Relaxed structures from a DFT study of a free-standing 2.87 nm thick (100) film of NiSi2 (Fm-3m); 21 atomic layers, both faces Si-terminated

They can include metastable forms, forms that only their symmetry keeps from distorting, and reference structures, such as a clean host or a free molecule. Many lattices were held, and may come from another functional.

A film (10 Ni and 22 Si atoms), relaxed in PBEsol:
32
Lattice="3.8064 0 0 0 3.8064 0 0 0 41.9" pbc="T T F"
Si 1.903 0 7.445
Si 0 1.903 7.445
Ni 1.903 1.903 8.942
Si 1.903 0 10.198
Si 0 1.903 10.198
Ni 0 0 11.548
Si 1.903 0 12.867
Si 0 1.903 12.867
Ni 1.903 1.903 14.215
Si 1.903 0 15.559
Si 0 1.903 15.559
Ni 0 0 16.897
Si 1.903 0 18.248
Si 0 1.903 18.248
Ni 1.903 1.903 19.593
Si 1.903 0 20.95
Si 0 1.903 20.95
Ni 0 0 22.307
Si 1.903 0 23.652
Si 0 1.903 23.652
Ni 1.903 1.903 25.003
Si 1.903 0 26.341
Si 0 1.903 26.341
Ni 0 0 27.685
Si 1.903 0 29.033
Si 0 1.903 29.033
Ni 1.903 1.903 30.352
Si 1.903 0 31.702
Si 0 1.903 31.702
Ni 0 0 32.958
Si 1.903 0 34.455
Si 0 1.903 34.455

A film (10 Ni and 22 Si atoms), relaxed in r2SCAN:
32
Lattice="3.8064 0 0 0 3.8064 0 0 0 41.9" pbc="T T F"
Si 1.903 0 7.46
Si 0 1.903 7.46
Ni 1.903 1.903 8.958
Si 1.903 0 10.204
Si 0 1.903 10.204
Ni 0 0 11.555
Si 1.903 0 12.867
Si 0 1.903 12.867
Ni 1.903 1.903 14.212
Si 1.903 0 15.551
Si 0 1.903 15.551
Ni 0 0 16.888
Si 1.903 0 18.239
Si 0 1.903 18.239
Ni 1.903 1.903 19.586
Si 1.903 0 20.95
Si 0 1.903 20.95
Ni 0 0 22.314
Si 1.903 0 23.661
Si 0 1.903 23.661
Ni 1.903 1.903 25.012
Si 1.903 0 26.349
Si 0 1.903 26.349
Ni 0 0 27.688
Si 1.903 0 29.033
Si 0 1.903 29.033
Ni 1.903 1.903 30.345
Si 1.903 0 31.696
Si 0 1.903 31.696
Ni 0 0 32.942
Si 1.903 0 34.44
Si 0 1.903 34.44
